Relaxed surfaces of MnCoAs (P-62m)

Miller indices refer to the conventional cell with roughly a = 6.1 Å, c = 3.6 Å. A slab's termination, or an adsorbate's site, needn't be the most stable one. Unless it was free, the lattice is the bulk crystal's, which may come from another functional.

A (11-21) slab (15 As, 15 Co and 15 Mn atoms, net moment 71.1 μB), relaxed in r2SCAN with the first 15 atoms held:
45
Lattice="7.1212 0 0 -0.7251 7.0842 0 0 0 24.8563" pbc="T T F"
Mn 6.795 2.981 10.499
Mn 2.273 7.064 10.499
As 5.451 0.779 10.678
As 0.22 5.502 10.678
Co 2.192 2.428 11.832
As 3.781 4.187 11.851
Mn 0.383 0.424 12.209
Co 6.013 4.719 12.447
Co 4.082 6.462 12.447
Mn 4.889 2.073 12.845
Mn 1.565 5.074 12.845
As 2.836 0.511 13.024
As 0.22 2.873 13.024
Co 4.082 4.521 14.179
As 5.671 6.281 14.197
As 0.384 0.426 6.945
Co 5.284 5.853 7.521
Mn 3.068 3.397 7.73
Co 2.472 0.781 7.987
Co 0.525 2.538 7.987
As 5.612 3.603 7.993
As 3.013 5.95 7.993
Mn 5.211 1.103 8.051
Mn 0.567 5.296 8.051
Co 0.251 0.278 9.417
As 1.889 2.092 9.681
Mn 4.83 5.35 9.87
Co 4.191 2.676 9.998
Co 2.235 4.441 9.998
Mn 2.104 2.33 14.682
Co 6.736 1.505 14.909
Co 0.812 6.854 14.909
Mn 6.649 4.191 15.242
Mn 3.493 7.041 15.242
As 4.61 2.549 15.294
As 2.066 4.846 15.294
Co 5.79 6.413 16.574
As 0.95 1.052 16.936
Co 3.185 1.536 16.851
Co 1.204 3.325 16.851
Mn 3.981 4.409 17.007
Mn 5.788 1.933 17.418
Mn 1.334 5.954 17.418
As 6.442 4.413 17.886
As 3.734 6.858 17.886

A (10-11) slab (24 As, 24 Co and 24 Mn atoms, net moment 114 μB), relaxed in r2SCAN:
72
Lattice="6.1033 0 0 0 12.8684 0 0 0 26.3361" pbc="T T F"
As 5.448 0.648 7.264
Mn 4.22 8.887 7.833
Mn 1.141 2.173 7.865
As 6.068 4.345 7.942
Co 1.386 12.545 7.866
As 2.993 10.897 7.999
Co 2.188 4.797 8.405
As 3.161 6.803 8.403
Co 5.343 11.412 8.455
Mn 0.607 6.748 8.733
Mn 3.666 0.354 8.916
As 3.156 2.79 8.979
As 0.149 9.253 9.034
Co 5.378 2.297 9.454
Co 2.369 8.908 9.627
Mn 4.36 4.898 9.764
Mn 1.216 11.405 9.964
Co 4.643 7.633 10.102
Co 1.541 1.172 10.183
Mn 1.192 3.894 10.394
Mn 4.308 10.385 10.449
Co 2.349 6.389 10.67
Co 5.37 12.85 10.889
As 0.024 6.104 11.147
As 3.079 12.495 11.258
Mn 3.565 2.123 11.516
Mn 0.556 8.561 11.63
As 6.082 2.091 11.701
As 3.17 8.392 11.779
As 3.094 4.595 12.088
As 6.09 11.006 12.234
Co 2.311 10.5 12.293
Co 5.369 4.238 12.35
Mn 1.254 0.271 12.849
Mn 4.475 6.615 13.043
Co 1.532 3.157 13.084
Mn 1.423 6.096 13.293
Co 4.584 9.554 13.252
Mn 4.305 12.44 13.487
Co 5.363 2.211 14.043
Co 2.317 8.473 13.986
As 3.039 1.705 14.102
As 0.042 8.116 14.248
As 0.119 4.319 14.557
As 3.03 10.62 14.636
Mn 3.607 4.15 14.706
Mn 0.513 10.587 14.82
As 0.028 0.216 15.078
As 3.076 6.607 15.19
Co 2.319 12.73 15.447
Co 5.401 6.322 15.666
Mn 1.256 2.325 15.888
Mn 4.244 8.817 15.942
Co 1.592 5.078 16.234
Co 4.593 11.539 16.153
Mn 4.268 1.306 16.372
Mn 1.308 7.813 16.572
Co 5.421 3.802 16.709
Co 2.326 10.414 16.882
As 3.2 3.457 17.302
As 0.104 9.921 17.357
Mn 0.614 12.357 17.42
Mn 3.658 5.963 17.603
Co 2.292 1.299 17.882
As 0.109 5.907 17.933
Co 5.24 7.914 17.931
As 6.044 1.813 18.337
As 3.016 8.366 18.394
Co 4.437 0.166 18.47
Mn 1.168 3.824 18.503
Mn 4.192 10.538 18.471
As 2.396 12.062 19.073

A (20-21) slab (30 As, 30 Co and 30 Mn atoms, net moment 145.5 μB), relaxed in r2SCAN:
90
Lattice="6.1033 0 0 0 18.0869 0 0 0 25.0021" pbc="T T F"
Co 1.542 16.901 7.463
As 2.96 2.655 7.623
As 6.065 11.82 7.643
As 6.038 0.372 7.836
Mn 4.393 4.779 7.869
As 3.147 9.453 7.917
Mn 1.105 14.131 7.936
As 6.059 6.696 8.213
Mn 0.6 9.397 8.191
Mn 3.594 0.207 8.266
As 3.223 15.601 8.268
Co 5.246 2.496 8.426
Co 2.192 7.412 8.453
Co 2.228 11.645 8.47
Co 5.466 16.22 8.516
Mn 1.139 4.283 8.561
Mn 4.337 13.367 8.692
Co 1.517 1.476 9.231
Co 4.595 10.686 9.257
Mn 4.294 7.917 9.747
As 2.972 5.624 9.819
Mn 1.276 16.885 9.945
Co 5.394 0.538 10.237
Mn 3.501 3.042 10.212
Co 5.35 5.216 10.238
Co 2.319 9.672 10.208
As 0.009 14.637 10.162
Mn 0.514 12.095 10.28
Co 2.366 14.2 10.253
As 0.06 2.886 10.482
As 3.132 11.965 10.563
As 3.047 0.486 10.741
Mn 1.136 7.248 10.652
As 6.077 9.563 10.678
Mn 4.241 16.285 10.701
Co 1.511 4.54 11.364
Co 4.581 13.557 11.527
As 3.077 8.444 12.087
Mn 1.34 1.624 12.231
As 0.003 17.48 12.202
Mn 3.573 5.935 12.316
Mn 4.449 10.67 12.311
Co 5.341 8.152 12.424
Co 5.334 3.724 12.469
As 6.088 5.933 12.496
As 3.037 15.019 12.506
Co 2.282 17.228 12.534
Co 2.289 12.8 12.578
Mn 1.397 10.282 12.691
Mn 0.521 15.017 12.686
Mn 4.391 1.241 12.771
As 3.055 3.471 12.8
As 0.026 12.508 12.915
Co 1.529 7.395 13.475
Co 4.563 16.412 13.638
As 6.099 2.379 14.261
Mn 1.19 4.666 14.301
As 3.026 11.389 14.324
As 0.08 8.987 14.439
Mn 4.188 13.704 14.35
As 3.111 18.066 14.52
Co 5.417 6.752 14.75
Mn 3.566 8.857 14.722
Co 2.342 2.327 14.765
As 3.06 6.315 14.84
Co 5.371 11.28 14.795
Co 2.298 15.736 14.764
Mn 0.449 17.91 14.79
Mn 4.327 4.067 15.057
As 6.024 15.328 15.183
Mn 1.242 13.035 15.255
Co 1.543 10.266 15.745
Co 4.569 1.389 15.771
Mn 1.286 7.585 16.31
Mn 4.191 16.669 16.441
Co 2.415 4.732 16.486
Co 5.28 9.307 16.532
Co 5.243 13.54 16.549
Co 2.194 0.369 16.576
Mn 0.542 2.658 16.736
As 0.172 5.351 16.734
Mn 3.651 11.554 16.811
As 3.008 14.256 16.789
Mn 4.156 6.821 17.066
As 0.095 11.499 17.085
Mn 1.342 16.173 17.133
As 2.986 2.493 17.166
As 6.012 0.21 17.379
As 3.013 9.132 17.36
Co 4.593 4.051 17.539

A (21-31) slab (18 As, 18 Co and 18 Mn atoms, net moment 86 μB), relaxed in r2SCAN with the first 23 atoms held:
54
Lattice="7.1212 0 0 1.1653 9.4731 0 0 0 24.5393" pbc="T T F"
Mn 4.889 5.916 10.174
Mn 2.273 7.671 10.381
As 4.726 8.49 10.357
As 1.89 2.61 10.649
Co 2.192 4.961 10.663
As 7.341 6.202 10.941
Co 0.302 0.9 11.067
Co 4.123 3.272 11.095
Mn 6.795 3.715 11.392
Mn 6.779 8.525 11.928
Mn 2.998 0.807 12.136
As 5.451 1.627 12.111
As 3.781 5.219 12.404
Co 4.082 7.571 12.417
As 2.111 8.812 12.696
Co 2.192 3.51 12.822
Co 6.013 5.882 12.849
Mn 1.565 6.325 13.147
Mn 0.383 1.662 13.683
Mn 4.889 3.417 13.89
As 7.341 4.236 13.866
Co 4.807 0.707 14.172
As 5.671 7.829 14.158
As 6.659 7.005 6.708
As 3.477 1.083 7.358
Co 6.562 9.22 7.469
Co 5.167 5.619 7.774
Mn 4.322 8.048 7.825
Co 1.517 7.615 7.865
Mn 2.942 3.298 8.433
As 2.889 5.861 8.38
Mn 7.549 5.227 8.528
As 0.106 0.198 8.78
Co 0.36 2.539 9.012
As 5.461 3.656 9.034
Co 6.547 7.554 9.193
Co 2.275 0.694 9.361
Mn 4.939 1.18 9.532
As 2.83 1.915 14.378
Co 4.069 6.044 14.604
Co 7.94 8.543 14.682
Mn 3.476 8.847 14.915
Mn 2.091 4.023 15.67
Mn 6.638 5.98 15.692
As 2.019 6.631 15.723
Co 6.614 3.215 15.751
As 6.216 1.019 16.148
Co 1.38 1.404 16.13
As 4.659 4.439 16.445
Co 5.924 8.681 16.371
Mn 3.929 1.939 16.651
Mn 4.277 6.921 16.984
Mn 1.485 8.579 17.152
As 3.897 9.356 17.573
